Relaxed point defects in Sn2SSe (Pmn21)

Each is one defect in a periodic cell, named by the atoms that it adds and removes. Nearby atoms may have rearranged, and its site needn't be the most stable one. Unless it was free, the lattice is the bulk crystal's, which may come from another functional.

One S vacancy (S11Se12Sn24, charge +2), loosely relaxed in r2SCAN+rVV10:
47
Lattice="4.0378 0 -9.0481 12.1134 0 0 0 -11.3424 4.524" pbc="T T T"
Sn 12.202 -1.4 -8.458
Sn 8.121 -1.391 -8.432
Sn 4.146 -1.751 -8.072
Se 7.983 -4.363 -6.956
Se 3.946 -4.313 -6.951
Se 12.046 -4.367 -6.937
S 10.17 -1.143 -6.741
S 14.199 -1.167 -6.589
S 6.2 -1.093 -6.519
Sn 6.016 -4.241 -5.002
Sn 10.041 -4.183 -5.019
Sn 14.068 -4.178 -4.993
Se 5.959 -6.978 -4.743
Se 10.037 -6.944 -4.747
Se 14.132 -6.925 -4.718
S 8.072 -10.15 -4.512
S 12.158 -10.144 -4.487
Sn 12.165 -1.4 -3.981
Sn 4.097 -1.507 -3.89
Sn 8.115 -1.534 -3.909
Sn 8.043 -7.192 -2.851
Sn 4.046 -7.097 -2.751
Sn 12.129 -7.12 -2.838
Se 12.03 -4.365 -2.457
Se 3.972 -4.353 -2.405
Se 7.984 -4.415 -2.44
S 2.054 -1.235 -2.204
S 6.14 -1.226 -2.153
S 10.184 -1.166 -2.195
Sn 10.115 -9.914 -1.696
Sn 14.163 -9.901 -1.618
Sn 6.081 -9.844 -1.376
Sn 1.967 -4.213 -0.533
Sn 6.024 -4.152 -0.506
Sn 10.029 -4.222 -0.541
Se 1.999 -6.956 -0.233
Se 10.006 -6.95 -0.237
Se 6.016 -6.932 -0.15
S 12.158 -10.099 0.054
S 8.2 -10.21 0.228
S 3.986 -10.17 0.329
Sn 12.097 -7.203 1.626
Sn 4.047 -7.088 1.761
Sn 8.091 -7.094 1.752
Sn 2.268 -10.022 2.569
Sn 9.844 -9.973 2.589
Sn 6.056 -9.952 2.851

One S vacancy (S11Se12Sn24, charge -2), relaxed in r2SCAN+rVV10:
47
Lattice="4.0378 0 -9.0481 12.1134 0 0 0 -11.3424 4.524" pbc="T T T"
Se 3.948 -4.429 -6.867
Se 7.965 -4.43 -6.917
Se 12.008 -4.432 -6.926
S 10.071 -1.23 -6.788
S 14.145 -1.246 -6.807
S 6.107 -1.146 -6.785
Sn 6.013 -4.213 -4.957
Sn 10.006 -4.189 -5.015
Sn 14.048 -4.212 -4.946
Se 5.998 -6.977 -4.665
Se 14.082 -6.96 -4.682
Se 10.03 -6.946 -4.65
S 7.995 -10.205 -4.463
S 11.889 -10.16 -4.26
Sn 4.123 -1.419 -4.115
Sn 12.088 -1.394 -3.993
Sn 8.205 -1.228 -3.879
Sn 4.03 -7.092 -2.669
Sn 8.084 -7.14 -2.698
Sn 12.113 -7.126 -2.733
Se 3.951 -4.354 -2.397
S 2.099 -1.176 -2.429
Se 8.024 -4.376 -2.342
Se 12.012 -4.384 -2.342
S 6.113 -1.16 -2.241
S 10.286 -0.816 -2.131
Sn 10.123 -9.969 -1.899
Sn 14.115 -10.014 -1.905
Sn 6.046 -9.936 -1.748
Sn 5.997 -4.224 -0.45
Sn 1.922 -4.158 -0.398
Sn 10.086 -4.149 -0.345
Se 5.985 -6.986 -0.195
Se 1.948 -6.948 -0.172
S 4.043 -10.214 -0.081
S 12.173 -10.2 -0.093
Se 10.069 -6.956 -0.12
S 8.028 -10.123 -0.024
Sn 4.026 -1.421 0.52
Sn 12.136 -1.387 0.463
Sn 8.066 -1.345 0.459
Sn 3.957 -7.281 1.763
Sn 8.064 -7.21 1.778
Sn 12.094 -7.232 1.826
Sn 1.95 -9.97 2.605
Sn 5.997 -9.936 2.944
Sn 11.345 -10.138 3.828

One S vacancy (S11Se12Sn24, charge +1, atomic moments summing to 0.5 μB), relaxed in r2SCAN+rVV10:
47
Lattice="4.0378 0 -9.0481 12.1134 0 0 0 -11.3424 4.524" pbc="T T T"
Sn 12.192 -1.397 -8.465
Sn 8.126 -1.395 -8.45
Sn 4.133 -1.569 -8.262
Se 7.98 -4.393 -6.971
Se 3.964 -4.304 -6.977
Se 12.056 -4.413 -6.948
S 10.179 -1.165 -6.74
S 14.227 -1.164 -6.637
S 6.164 -1.092 -6.644
Sn 6.017 -4.191 -5.026
Sn 10.041 -4.2 -5.048
Sn 14.078 -4.185 -5.021
Se 5.97 -6.953 -4.715
Se 10.035 -6.959 -4.741
Se 14.142 -6.944 -4.712
S 8.047 -10.17 -4.475
S 12.196 -10.163 -4.441
Sn 12.17 -1.42 -3.982
Sn 8.107 -1.452 -3.948
Sn 4.121 -1.436 -3.93
Sn 8.06 -7.177 -2.834
Sn 4.052 -7.117 -2.75
Sn 12.123 -7.146 -2.838
Se 12.018 -4.398 -2.464
Se 3.99 -4.367 -2.417
Se 7.987 -4.408 -2.447
S 2.093 -1.229 -2.238
S 6.156 -1.211 -2.16
S 10.171 -1.166 -2.222
Sn 10.099 -9.925 -1.668
Sn 14.17 -9.907 -1.581
Sn 6.053 -9.825 -1.484
Sn 1.974 -4.191 -0.557
Sn 6.022 -4.169 -0.503
Sn 10.026 -4.187 -0.55
Se 1.983 -6.953 -0.232
Se 6.008 -6.949 -0.161
Se 10.038 -6.937 -0.231
S 8.142 -10.193 0.139
S 12.153 -10.148 0.097
S 4.059 -10.158 0.259
Sn 8.102 -7.168 1.734
Sn 12.107 -7.131 1.659
Sn 4.017 -7.157 1.752
Sn 6.034 -9.96 2.845
Sn 10.173 -10 2.923
Sn 1.848 -10.094 2.98

One S vacancy (S11Se12Sn24, charge -1, atomic moments summing to 0.6 μB), relaxed in r2SCAN+rVV10:
47
Lattice="4.0378 0 -9.0481 12.1134 0 0 0 -11.3424 4.524" pbc="T T T"
Se 3.944 -4.41 -6.904
Se 7.972 -4.418 -6.909
Se 12.023 -4.428 -6.923
S 10.093 -1.218 -6.783
S 14.196 -1.221 -6.802
S 6.078 -1.103 -6.79
Sn 5.987 -4.236 -4.96
Sn 10.029 -4.199 -5
Sn 14.064 -4.207 -4.978
Se 5.967 -6.995 -4.659
Se 10.024 -6.954 -4.656
Se 14.085 -6.957 -4.67
S 8.021 -10.213 -4.489
S 11.983 -10.166 -4.272
Sn 4.145 -1.425 -4.066
Sn 12.126 -1.423 -4.037
Sn 8.163 -1.275 -3.953
Sn 4.016 -7.084 -2.655
Sn 8.069 -7.138 -2.716
Sn 12.111 -7.124 -2.731
Se 8.013 -4.381 -2.376
Se 12.014 -4.39 -2.365
Se 3.954 -4.347 -2.386
S 2.091 -1.208 -2.384
S 6.142 -1.163 -2.23
S 10.268 -0.937 -2.212
Sn 10.13 -9.959 -1.881
Sn 14.132 -10.004 -1.797
Sn 6.04 -9.892 -1.676
Sn 6.006 -4.194 -0.472
Sn 1.912 -4.177 -0.409
Sn 10.072 -4.159 -0.381
Se 1.954 -6.973 -0.152
Se 5.984 -6.962 -0.155
S 12.159 -10.205 -0.09
Se 10.05 -6.956 -0.146
S 4.037 -10.198 0.049
S 8.056 -10.134 -0.016
Sn 12.127 -1.319 0.419
Sn 4.029 -1.436 0.545
Sn 8.092 -1.363 0.493
Sn 3.993 -7.192 1.781
Sn 8.084 -7.205 1.787
Sn 12.075 -7.206 1.805
Sn 1.979 -10.046 2.75
Sn 6.073 -9.934 2.918
Sn 11.043 -10.101 3.598

One Se vacancy (S12Se11Sn24, charge +2), relaxed in r2SCAN+rVV10:
47
Lattice="4.0378 0 -9.0481 12.1134 0 0 0 -11.3424 4.524" pbc="T T T"
Sn 12.165 -1.385 -8.464
Sn 4.103 -1.374 -8.397
Sn 8.133 -1.387 -8.421
Se 4.029 -4.361 -7.142
Se 11.946 -4.448 -7.004
Se 7.972 -4.367 -6.804
S 10.195 -1.186 -6.688
S 14.208 -1.205 -6.695
S 6.105 -1.166 -6.623
Sn 14.05 -4.034 -5.242
Sn 5.934 -4.173 -4.999
Sn 10.035 -4.177 -4.922
Se 6.02 -6.924 -4.791
Se 14.091 -6.809 -4.838
Se 10.081 -6.923 -4.674
S 12.148 -10.162 -4.409
S 4.056 -10.096 -4.442
S 8.109 -10.133 -4.37
Sn 4.075 -1.381 -3.893
Sn 8.123 -1.4 -3.899
Sn 12.183 -1.402 -3.874
Sn 4.001 -7.713 -3.155
Sn 8.065 -7.161 -2.795
Sn 12.188 -7.107 -2.824
Se 7.947 -4.367 -2.384
Se 12.146 -4.348 -2.37
S 6.101 -1.186 -2.165
S 10.177 -1.148 -2.159
S 2.099 -1.17 -2.128
Sn 10.106 -9.945 -1.66
Sn 14.12 -9.962 -1.569
Sn 6.084 -9.946 -1.584
Sn 10.061 -4.186 -0.53
Se 10.051 -6.948 -0.268
Sn 1.911 -4.252 -0.29
Sn 6.146 -4.198 -0.295
Se 2.077 -6.963 -0.22
Se 5.97 -6.883 -0.181
S 4.076 -10.181 0.143
S 8.107 -10.154 0.116
S 12.155 -10.145 0.15
Sn 8.079 -7.26 1.644
Sn 12.139 -7.204 1.611
Sn 4.065 -7.148 1.787
Sn 2.1 -9.932 2.845
Sn 10.04 -9.909 2.845
Sn 6.046 -9.93 2.907

One Se vacancy (S12Se11Sn24, charge -2), relaxed in r2SCAN+rVV10:
47
Lattice="4.0378 0 -9.0481 12.1134 0 0 0 -11.3424 4.524" pbc="T T T"
Sn 12.228 -1.458 -8.455
Se 8.019 -4.349 -6.853
Se 3.981 -4.43 -6.811
Se 12.082 -4.301 -6.787
S 6.171 -1.176 -6.785
S 10.222 -1.161 -6.703
S 14.261 -1.178 -6.713
Sn 14.121 -4.2 -4.963
Sn 6.023 -4.285 -4.808
Sn 10.017 -4.193 -4.762
Se 6.072 -7.049 -4.655
Se 14.034 -6.928 -4.694
Se 10.096 -6.951 -4.609
S 4.109 -10.246 -4.487
S 8.163 -10.184 -4.438
S 12.21 -10.193 -4.425
Sn 8.165 -1.389 -3.973
Sn 12.236 -1.43 -3.946
Sn 4.217 -1.531 -3.838
Sn 4.04 -7.23 -2.751
Sn 12.13 -7.14 -2.716
Sn 8.088 -7.088 -2.641
Se 8.058 -4.375 -2.413
Se 12.124 -4.398 -2.356
S 2.19 -1.201 -2.165
S 10.199 -1.206 -2.218
S 6.241 -1.082 -2.174
Sn 4.433 -4.436 -1.985
Sn 6.039 -9.906 -1.717
Sn 10.146 -9.929 -1.646
Sn 14.22 -9.912 -1.613
Sn 10.066 -4.204 -0.491
Se 5.894 -6.445 -0.329
Sn 2.094 -4.255 -0.262
Se 10.068 -6.953 -0.095
Se 1.959 -6.993 -0.028
S 4.135 -10.238 0.08
S 8.146 -10.157 0.07
S 12.16 -10.197 0.157
Sn 4.18 -1.451 0.524
Sn 0.119 -1.517 0.574
Sn 4.156 -7.048 1.697
Sn 7.968 -6.93 1.704
Sn 12.116 -7.169 1.894
Sn 10.144 -9.958 2.838
Sn 2.077 -9.942 2.859
Sn 6.129 -9.85 2.884

One Se vacancy (S12Se11Sn24, charge +1, atomic moments summing to 0.5 μB), relaxed in r2SCAN+rVV10:
47
Lattice="4.0378 0 -9.0481 12.1134 0 0 0 -11.3424 4.524" pbc="T T T"
Sn 12.123 -1.474 -8.457
Sn 4.106 -1.388 -8.403
Sn 8.134 -1.386 -8.387
Se 4.006 -4.328 -7.155
Se 12.037 -4.402 -6.894
Se 8.014 -4.378 -6.849
S 10.173 -1.181 -6.664
S 14.201 -1.219 -6.691
S 6.115 -1.168 -6.612
Sn 14.122 -4.027 -5.194
Sn 5.971 -4.182 -5.016
Sn 10.09 -4.186 -4.917
Se 6.009 -6.931 -4.793
Se 10.088 -6.934 -4.654
Se 14.126 -6.826 -4.743
S 12.14 -10.203 -4.397
S 4.056 -10.086 -4.41
S 8.11 -10.147 -4.373
Sn 4.078 -1.406 -3.903
Sn 8.13 -1.401 -3.912
Sn 12.17 -1.42 -3.884
Sn 4.033 -7.637 -3.06
Sn 8.056 -7.132 -2.782
Sn 12.197 -7.108 -2.783
Se 7.869 -4.361 -2.47
Se 12.164 -4.359 -2.371
S 6.101 -1.185 -2.169
S 10.176 -1.16 -2.158
S 2.087 -1.18 -2.148
Sn 14.12 -9.98 -1.59
Sn 6.092 -9.937 -1.57
Sn 10.111 -9.938 -1.641
Sn 5.669 -4.215 -0.72
Sn 2.188 -4.298 -0.462
Sn 10.038 -4.191 -0.54
Se 10.023 -6.942 -0.257
Se 2.069 -6.989 -0.189
Se 6.01 -6.859 -0.141
S 4.067 -10.19 0.132
S 8.115 -10.152 0.141
S 12.157 -10.156 0.151
Sn 12.124 -7.121 1.646
Sn 8.089 -7.143 1.719
Sn 4.095 -7.16 1.791
Sn 2.068 -9.94 2.86
Sn 6.065 -9.932 2.927
Sn 10.04 -9.907 2.874

One Se vacancy (S12Se11Sn24, charge -1, atomic moments summing to 0.6 μB), loosely relaxed in r2SCAN+rVV10:
47
Lattice="4.0378 0 -9.0481 12.1134 0 0 0 -11.3424 4.524" pbc="T T T"
Se 3.975 -4.417 -6.914
Se 8.018 -4.349 -6.783
Se 12.048 -4.3 -6.799
S 6.143 -1.206 -6.735
S 10.215 -1.174 -6.702
S 14.224 -1.187 -6.734
Sn 14.105 -4.154 -5.008
Sn 5.99 -4.346 -4.861
Sn 10.031 -4.19 -4.753
Se 6.073 -7.086 -4.71
Se 14.111 -6.889 -4.67
Se 10.116 -6.948 -4.584
S 4.101 -10.231 -4.462
S 8.137 -10.184 -4.431
S 12.181 -10.188 -4.424
Sn 4.146 -1.379 -3.994
Sn 8.136 -1.375 -3.978
Sn 12.203 -1.426 -3.938
Sn 4.105 -7.218 -2.788
Sn 8.094 -7.097 -2.682
Sn 12.188 -7.097 -2.699
Se 7.979 -4.366 -2.425
Se 12.151 -4.356 -2.302
S 2.182 -1.213 -2.205
S 10.173 -1.188 -2.213
S 6.147 -1.109 -2.224
Sn 6.056 -9.93 -1.731
Sn 14.185 -9.914 -1.666
Sn 4.814 -4.544 -1.664
Sn 10.117 -9.944 -1.648
Sn 10.031 -4.203 -0.486
Sn 2.128 -4.192 -0.273
Se 5.958 -6.645 -0.198
Se 10.046 -6.954 -0.141
Se 2.023 -6.949 -0.061
S 4.098 -10.157 0.057
S 12.163 -10.192 0.115
S 8.12 -10.144 0.086
Sn 0.102 -1.473 0.575
Sn 8.148 -1.451 0.568
Sn 4.168 -1.448 0.562
Sn 12.119 -7.174 1.805
Sn 4.135 -7.081 1.777
Sn 8.034 -6.97 1.768
Sn 2.065 -9.972 2.858
Sn 6.101 -9.889 2.882
Sn 10.125 -9.947 2.854

One Se vacancy (S12Se11Sn24, charge -3, atomic moments summing to 0.5 μB), relaxed in r2SCAN+rVV10:
47
Lattice="4.0378 0 -9.0481 12.1134 0 0 0 -11.3424 4.524" pbc="T T T"
Sn 4.173 -1.481 -8.446
Se 8.065 -4.363 -6.983
Se 4.002 -4.389 -6.778
Se 12.115 -4.421 -6.796
S 6.164 -1.121 -6.765
S 10.186 -1.163 -6.739
S 14.226 -1.158 -6.733
Sn 6.07 -4.249 -4.894
Sn 10.086 -4.204 -4.933
Sn 14.23 -4.225 -4.795
Se 6.092 -7.003 -4.632
Se 10.088 -6.957 -4.644
Se 14.141 -6.969 -4.595
S 4.103 -10.221 -4.465
S 8.138 -10.184 -4.484
S 12.171 -10.211 -4.431
Sn 8.165 -1.442 -3.956
Sn 12.223 -1.441 -3.957
Sn 4.183 -1.569 -3.878
Sn 4.156 -7.088 -2.656
Sn 12.152 -7.132 -2.702
Sn 8.123 -7.039 -2.652
Se 12.05 -4.388 -2.389
Se 8.016 -4.366 -2.339
Sn 4.184 -4.219 -2.31
S 10.194 -1.2 -2.202
S 2.124 -1.145 -2.202
S 6.215 -1.126 -2.184
Sn 10.112 -9.93 -1.648
Sn 14.207 -9.907 -1.635
Sn 6.012 -9.722 -1.526
Sn 10.01 -4.181 -0.49
Sn 2.07 -4.209 -0.348
Se 1.976 -6.969 -0.093
Se 6.092 -6.968 -0.125
Se 10.111 -6.943 -0.095
S 4.053 -10.16 0.147
S 8.193 -10.207 0.131
S 12.15 -10.2 0.095
Sn 4.089 -1.437 0.543
Sn 8.156 -1.469 0.576
Sn 4.153 -7.103 1.743
Sn 8.082 -7.099 1.807
Sn 12.159 -7.12 1.862
Sn 6.1 -9.901 2.846
Sn 2.047 -9.899 2.851
Sn 10.139 -9.948 2.873

One Sn vacancy (S12Se12Sn23, charge -2), loosely relaxed in r2SCAN+rVV10:
47
Lattice="4.0378 0 -9.0481 12.1134 0 0 0 -11.3424 4.524" pbc="T T T"
Sn 8.106 -1.415 -8.466
Se 7.987 -4.455 -6.99
Se 3.952 -4.399 -6.952
Se 12.038 -4.37 -6.953
S 6.12 -1.183 -6.72
S 10.158 -1.192 -6.745
S 14.227 -1.148 -6.698
Sn 10.003 -4.187 -5.067
Sn 6.041 -4.126 -5.075
Sn 14.078 -4.068 -5.047
Se 10.029 -6.956 -4.753
Se 6.017 -6.908 -4.731
Se 14.082 -6.882 -4.724
S 8.111 -10.181 -4.452
S 4.076 -10.13 -4.377
S 12.166 -10.134 -4.374
Sn 8.102 -1.42 -3.794
Sn 12.232 -1.434 -3.797
Sn 8.064 -7.203 -2.836
Sn 12.097 -7.199 -2.843
Sn 4.052 -7.058 -2.794
Se 3.957 -4.292 -2.469
Se 8.003 -4.408 -2.423
Se 12.01 -4.414 -2.431
S 10.182 -1.161 -2.097
S 1.985 -1.236 -2.039
S 6.26 -1.248 -2.038
Sn 10.09 -9.989 -1.606
Sn 14.197 -9.959 -1.576
Sn 5.987 -9.95 -1.569
Sn 10.038 -4.174 -0.495
Sn 1.968 -4.141 -0.534
Sn 5.981 -4.08 -0.545
Se 1.936 -6.91 -0.24
Se 6.035 -6.888 -0.239
Se 10.054 -6.946 -0.176
S 8.105 -10.18 0.145
S 12.121 -10.193 0.147
S 4.079 -10.095 0.14
Sn 0.068 -1.39 0.552
Sn 8.151 -1.396 0.556
Sn 4.032 -7.373 1.557
Sn 12.129 -7.166 1.733
Sn 8.069 -7.133 1.728
Sn 2.03 -10.067 2.838
Sn 6.066 -10.086 2.825
Sn 10.108 -9.911 2.942

One interstitial S atom (S13Se12Sn24, charge -2), loosely relaxed in r2SCAN+rVV10:
49
Lattice="4.0378 0 -9.0481 12.1134 0 0 0 -11.3424 4.524" pbc="T T T"
Sn 7.979 -1.413 -8.436
Sn 12.242 -1.35 -8.388
Se 3.932 -4.414 -7.022
Se 7.978 -4.427 -6.936
Se 12.068 -4.363 -6.944
S 6.064 -1.108 -6.65
S 14.444 -1.133 -6.714
S 9.744 -1.304 -6.568
Sn 6.003 -4.222 -5.01
Sn 10.036 -4.119 -5.042
Sn 14.085 -4.099 -5.046
Se 6.006 -6.999 -4.754
S 4.015 -10.241 -4.737
Se 10.05 -6.933 -4.703
Se 14.119 -6.842 -4.696
S 8.006 -10.205 -4.448
Sn 8.053 -1.361 -4.365
S 12.189 -10.106 -4.343
Sn 12.446 -1.292 -4.33
Sn 4.231 -1.393 -3.901
S 10.269 -0.104 -3.515
Sn 8.063 -7.248 -2.807
Sn 4.088 -7.099 -2.775
Sn 12.091 -7.144 -2.781
Se 7.955 -4.497 -2.488
Se 3.964 -4.323 -2.451
Se 12.041 -4.389 -2.437
S 2.073 -1.16 -2.341
S 6.102 -1.193 -2.039
Sn 14.471 -9.889 -1.849
Sn 5.946 -9.894 -1.742
Sn 10.055 -10.051 -1.256
S 9.963 -1.795 -1.128
Sn 9.999 -4.321 -0.553
Sn 6.002 -4.042 -0.553
Sn 1.978 -4.145 -0.49
Se 10.06 -7.283 -0.162
Se 2.01 -6.926 -0.209
Se 6.009 -6.842 -0.197
S 12.674 -10.095 -0.146
S 4.131 -10.137 0.145
S 7.672 -10.104 0.071
Sn 12.135 -1.449 0.336
Sn 4.071 -7.172 1.718
Sn 8.059 -7.152 1.72
Sn 12.145 -7.172 1.697
Sn 2.049 -9.923 2.679
Sn 6.031 -9.994 2.932
Sn 9.992 -9.572 2.913

One interstitial S atom (S13Se12Sn24, charge -1, atomic moments summing to 0.7 μB), loosely relaxed in r2SCAN+rVV10:
49
Lattice="4.0378 0 -9.0481 12.1134 0 0 0 -11.3424 4.524" pbc="T T T"
Sn 8.091 -1.39 -8.368
Se 3.932 -4.399 -7.004
Se 12.064 -4.342 -6.976
Se 7.996 -4.394 -6.925
S 14.28 -1.14 -6.797
S 10.007 -1.209 -6.603
S 6.162 -1.133 -6.602
Sn 14.079 -4.067 -5.068
Sn 6.001 -4.218 -5.025
Sn 10.033 -4.1 -5.019
Se 6.003 -6.985 -4.754
S 4.015 -10.23 -4.684
Se 10.073 -6.917 -4.709
Se 14.104 -6.814 -4.674
S 12.152 -10.179 -4.49
S 8.06 -10.198 -4.444
Sn 7.987 -1.341 -4.179
Sn 12.396 -1.289 -4.25
Sn 4.134 -1.406 -3.984
S 10.248 -0.095 -3.355
Sn 8.078 -7.296 -2.839
Sn 12.102 -7.191 -2.772
Sn 4.077 -7.105 -2.773
Se 7.978 -4.538 -2.463
Se 3.957 -4.34 -2.455
Se 12.051 -4.459 -2.412
S 2.091 -1.173 -2.285
S 6.081 -1.181 -2.194
Sn 14.378 -9.889 -1.885
Sn 5.956 -9.911 -1.74
Sn 10.064 -10.061 -1.186
S 10.031 -1.875 -1.24
Sn 10.013 -4.363 -0.594
Sn 1.994 -4.148 -0.489
Sn 5.999 -4.082 -0.548
Se 10.053 -7.199 -0.179
Se 2.014 -6.914 -0.188
Se 6.011 -6.865 -0.19
S 12.633 -10.093 -0.11
S 4.068 -10.164 0.054
S 7.66 -10.097 0.117
Sn 12.121 -1.442 0.366
Sn 8.131 -1.408 0.534
Sn 4.074 -7.155 1.734
Sn 12.151 -7.154 1.71
Sn 8.048 -7.116 1.737
Sn 2.069 -9.936 2.743
Sn 6.01 -9.95 2.839
Sn 10.038 -9.486 2.927

One interstitial Se atom (S12Se13Sn24, charge -2), loosely relaxed in r2SCAN+rVV10:
49
Lattice="4.0378 0 -9.0481 12.1134 0 0 0 -11.3424 4.524" pbc="T T T"
Sn 8.171 -1.748 -8.306
Sn 4.087 -1.261 -8.211
Se 8.032 -4.464 -6.862
Se 3.945 -4.283 -6.898
Se 12.009 -4.34 -6.923
S 10.196 -1.029 -6.864
S 14.037 -1.172 -6.658
S 6.311 -1.284 -6.518
Sn 14.055 -4.115 -4.99
Sn 5.996 -4.039 -4.958
Sn 10.069 -4.26 -4.944
Se 10.042 -7.003 -4.707
Se 14.086 -6.875 -4.712
Se 5.986 -6.797 -4.743
S 12.16 -10.095 -4.646
Sn 8.5 -1.407 -3.971
Sn 12.021 -1.515 -3.949
Sn 4.024 -1.268 -3.462
S 4.162 -10.01 -3.435
Se 7.831 -9.62 -3.189
Sn 12.099 -7.233 -2.767
Sn 4.042 -7.108 -2.824
Sn 8.025 -6.975 -2.744
Se 12.025 -4.432 -2.378
Se 3.968 -4.264 -2.376
Se 8.041 -4.066 -2.426
S 6.606 -1.133 -2.396
S 1.669 -1.358 -2.141
S 10.296 -1.199 -1.937
Sn 13.98 -9.955 -1.687
Sn 10.14 -9.816 -1.645
Sn 5.979 -10.071 -1.374
Sn 1.943 -4.155 -0.463
Sn 6.043 -4.161 -0.491
Sn 10.058 -4.087 -0.472
Se 6.012 -6.966 -0.23
Se 10.052 -6.852 -0.217
Se 1.952 -6.895 -0.14
S 12.092 -10.294 0.347
S 3.442 -10.057 0.375
Sn 8.119 -1.32 0.428
S 8.559 -10.075 0.503
Sn 4.049 -7.252 1.733
Sn 8.087 -7.082 1.731
Sn 12.123 -7.055 1.828
Sn 1.852 -10.094 2.525
Sn 6.315 -9.943 2.493
Sn 10.22 -9.944 2.654
S 4.154 -11.204 3.326

One interstitial Se atom (S12Se13Sn24, charge -1, atomic moments summing to 0.7 μB), relaxed in r2SCAN+rVV10:
49
Lattice="4.0378 0 -9.0481 12.1134 0 0 0 -11.3424 4.524" pbc="T T T"
Sn 8.186 -1.821 -8.313
Sn 4.1 -1.258 -8.216
Se 8.012 -4.47 -6.858
Se 3.933 -4.296 -6.916
Se 12.007 -4.343 -6.931
S 10.176 -1.033 -6.855
S 6.34 -1.234 -6.565
S 14.073 -1.177 -6.618
Sn 10.065 -4.24 -4.98
Sn 14.061 -4.126 -4.992
Sn 5.97 -4.02 -4.984
Se 10.026 -6.997 -4.691
Se 14.094 -6.896 -4.739
Se 6.001 -6.788 -4.719
S 12.167 -10.1 -4.581
Sn 12.039 -1.511 -3.958
Sn 8.467 -1.386 -3.965
S 4.168 -10.006 -3.485
Sn 4.035 -1.281 -3.425
Se 7.883 -9.51 -3.182
Sn 12.114 -7.237 -2.79
Sn 4.03 -7.103 -2.835
Sn 8.04 -6.892 -2.802
Se 12.006 -4.437 -2.396
Se 3.958 -4.272 -2.381
Se 8.005 -4.116 -2.402
S 6.589 -1.135 -2.349
S 1.672 -1.336 -2.137
S 10.292 -1.229 -1.964
Sn 14.025 -9.96 -1.658
Sn 10.174 -9.827 -1.582
Sn 5.959 -10.037 -1.424
Sn 6.002 -4.19 -0.465
Sn 1.927 -4.149 -0.5
Sn 10.056 -4.087 -0.478
Se 6.023 -6.99 -0.28
Se 1.95 -6.902 -0.178
Se 10.018 -6.87 -0.232
S 12.11 -10.278 0.35
S 3.516 -10.054 0.407
S 8.528 -10.093 0.493
Sn 8.145 -1.327 0.473
Sn 4.028 -7.267 1.678
Sn 8.076 -7.082 1.715
Sn 12.115 -7.068 1.762
Sn 1.87 -10.07 2.555
Sn 6.296 -9.95 2.581
Sn 10.199 -9.977 2.672
S 4.139 -11.201 3.43

One interstitial Sn atom (S12Se12Sn25, charge +4), relaxed in r2SCAN+rVV10:
49
Lattice="4.0378 0 -9.0481 12.1134 0 0 0 -11.3424 4.524" pbc="T T T"
Sn 4.06 -1.385 -8.401
Sn 8.212 -1.368 -8.369
Se 7.88 -4.427 -7.047
Se 12.079 -4.364 -7.027
Se 4.013 -4.411 -6.85
S 10.192 -1.231 -6.655
S 14.144 -1.196 -6.729
S 6.33 -1.168 -6.438
Sn 9.997 -4.578 -5.556
Sn 14.104 -4.205 -4.962
Sn 5.996 -4.282 -4.874
Se 10.044 -7.052 -4.763
Se 6.053 -6.985 -4.663
Se 14.066 -6.972 -4.714
S 12.085 -10.162 -4.388
S 8.154 -10.149 -4.35
Sn 7.673 -1.079 -4.271
S 4.141 -10.142 -4.226
Sn 4.002 -1.387 -4.006
Sn 12.412 -1.278 -3.919
Sn 9.692 -2.874 -3.335
Sn 8.102 -7.36 -2.826
Sn 12.112 -7.219 -2.803
Sn 4.028 -7.128 -2.775
Se 3.923 -4.351 -2.465
Se 11.974 -4.427 -2.334
S 6.07 -1.204 -2.339
Se 8.049 -4.543 -2.193
S 2.179 -1.156 -2.14
S 10.57 -1.17 -1.759
Sn 10.198 -9.986 -1.658
Sn 14.128 -9.907 -1.702
Sn 5.997 -9.807 -1.661
Sn 1.964 -4.159 -0.506
Sn 5.884 -4.088 -0.469
Se 1.916 -6.928 -0.252
Se 6.019 -6.877 -0.255
Sn 10.156 -4.433 -0.183
Se 10.111 -7.086 -0.108
S 4.037 -10.12 0.054
S 12.208 -10.138 0.129
S 8.175 -10.042 0.159
Sn 8.116 -1.407 0.554
Sn 3.986 -7.313 1.544
Sn 8.056 -7.215 1.684
Sn 12.19 -7.202 1.788
Sn 6.038 -9.936 2.867
Sn 2.038 -9.906 2.989
Sn 10.103 -9.797 3.069

One interstitial Sn atom (S12Se12Sn25, charge +2), loosely relaxed in r2SCAN+rVV10:
49
Lattice="4.0378 0 -9.0481 12.1134 0 0 0 -11.3424 4.524" pbc="T T T"
Sn 4.149 -1.457 -8.398
Sn 8.083 -1.423 -8.439
Sn 12.275 -1.592 -8.321
Se 3.932 -4.402 -6.968
Se 7.935 -4.307 -7.006
Se 12.07 -4.375 -6.94
S 10.171 -1.122 -6.737
S 14.315 -1.286 -6.553
S 6.137 -1.212 -6.622
Sn 10.039 -3.849 -5.181
Sn 5.961 -4.181 -5.061
Sn 14.108 -4.231 -5.011
Se 9.931 -6.68 -4.835
Se 5.98 -6.927 -4.731
Se 14.095 -6.966 -4.646
S 4.125 -10.196 -4.38
S 7.775 -10.216 -4.333
S 12.699 -10.317 -4.123
Sn 10.305 -9.252 -4.135
Sn 12.177 -1.421 -3.959
Sn 4.009 -1.589 -3.944
Sn 8.152 -1.502 -3.837
Sn 4.063 -7.148 -2.753
Sn 7.991 -7.002 -2.798
Sn 12.222 -6.959 -2.626
Se 11.977 -4.292 -2.463
Se 3.968 -4.39 -2.38
Se 7.966 -4.317 -2.413
S 2.038 -1.181 -2.226
S 10.226 -1.175 -2.193
S 6.132 -1.298 -2.139
Sn 14.145 -10.038 -1.768
Sn 6.038 -9.97 -1.715
Sn 9.989 -9.94 -1.287
Sn 5.98 -4.2 -0.452
Sn 10.02 -4.18 -0.513
Sn 1.951 -4.109 -0.532
Se 1.929 -6.904 -0.28
Se 6.027 -6.953 -0.158
Se 10.021 -6.978 -0.212
S 12.183 -10.137 0.018
S 4.159 -10.245 0.263
S 7.86 -10.149 0.385
Sn 12.12 -7.143 1.692
Sn 8.09 -7.14 1.763
Sn 4.041 -7.046 1.776
Sn 5.934 -10.162 2.115
Sn 1.971 -9.906 2.849
Sn 10.253 -9.946 2.91
